Relaxed point defects in HfTiN (Cmmm)

Each is one defect in a periodic cell, named by the atoms that it adds and removes. Nearby atoms may have rearranged, and its site needn't be the most stable one. Unless it was free, the lattice is the bulk crystal's, which may come from another functional.

One interstitial H atom (HHf12N12Ti12), relaxed in r2SCAN with the lattice free:
37
Lattice="0.0503 -7.5272 0 -7.0088 0.0467 -3.1409 7.0107 -0.0467 -6.286" pbc="T T T"
Ti 1.395 -7.44 -7.876
Ti 2.091 -3.775 -7.881
N -0.025 -3.713 -7.88
Ti -1.434 0.005 -7.882
N 0.003 -7.48 -6.309
Hf 3.537 -5.934 -6.312
Hf -0.052 -5.281 -6.308
Hf 6.948 -5.325 -6.309
N 3.481 -3.736 -6.31
Hf 0.006 -2.15 -6.311
Hf 3.428 -1.538 -6.309
N 3.51 -7.503 -4.74
N -3.496 -7.448 -4.737
Ti 1.394 -7.441 -4.738
Ti -4.918 -3.784 -4.739
Ti 2.09 -3.775 -4.743
N -0.028 -3.713 -4.739
Ti 4.869 -3.693 -4.737
Ti -2.141 -3.646 -4.734
Ti -1.438 -0.002 -4.74
N 0.001 -7.473 -3.167
Hf -3.463 -5.889 -3.165
Hf 3.546 -5.937 -3.17
Hf -0.062 -5.28 -3.169
N -3.527 -3.696 -3.166
N 3.483 -3.745 -3.168
Hf 0.013 -2.145 -3.173
Hf -3.589 -1.496 -3.16
Hf 3.42 -1.544 -3.173
N -3.498 -7.456 -1.594
Ti 1.392 -7.385 -1.595
N -0.03 -3.72 -1.596
Ti -2.138 -3.639 -1.593
H 1.716 -1.844 -1.591
Ti -1.435 0.004 -1.599
N 0 -7.47 -0.024
Hf 0.013 -2.144 -0.019

One N vacancy (Hf16N15Ti16), relaxed in r2SCAN:
47
Lattice="7.005 0 6.2882 -7.005 0 6.2882 0 -7.5219 -6.2882" pbc="T T T"
Hf 0 -5.334 -3.151
N 0 -3.736 -1.571
Hf -3.545 -5.971 0
Hf 3.545 -5.971 0
Hf 0 -5.318 0
N -3.503 -3.761 0
N 3.503 -3.761 0
Hf 0 -2.137 0
Ti -2.111 -3.775 1.558
Ti 2.111 -3.775 1.558
Ti -4.894 -3.747 1.558
N 0 -3.736 1.571
Ti 4.894 -3.747 1.558
Ti -1.414 0 1.693
Ti 1.414 0 1.693
Hf -3.503 -5.956 3.144
Hf 3.503 -5.956 3.144
N -3.503 -3.761 3.144
N 3.503 -3.761 3.144
Hf 0 -2.188 3.137
Hf -3.503 -1.566 3.144
Hf 3.503 -1.566 3.144
Hf 0 -5.334 3.151
N 0 0 3.211
Ti -4.894 -3.775 4.73
N 0 -3.786 4.717
Ti 4.894 -3.775 4.73
Ti -2.111 -3.747 4.73
Ti 2.111 -3.747 4.73
N -3.505 0 4.723
Ti -1.399 0 4.712
Ti 1.399 0 4.712
N 3.505 0 4.723
Hf 0 -5.385 6.288
Hf 0 -2.204 6.288
Hf -3.545 -1.551 6.288
Hf 3.545 -1.551 6.288
N 0 0 6.288
N 0 -3.786 7.859
N -3.505 0 7.853
Ti -1.399 0 7.865
Ti 1.399 0 7.865
N 3.505 0 7.853
Hf 0 -2.188 9.439
N 0 0 9.365
Ti -1.414 0 10.883
Ti 1.414 0 10.883
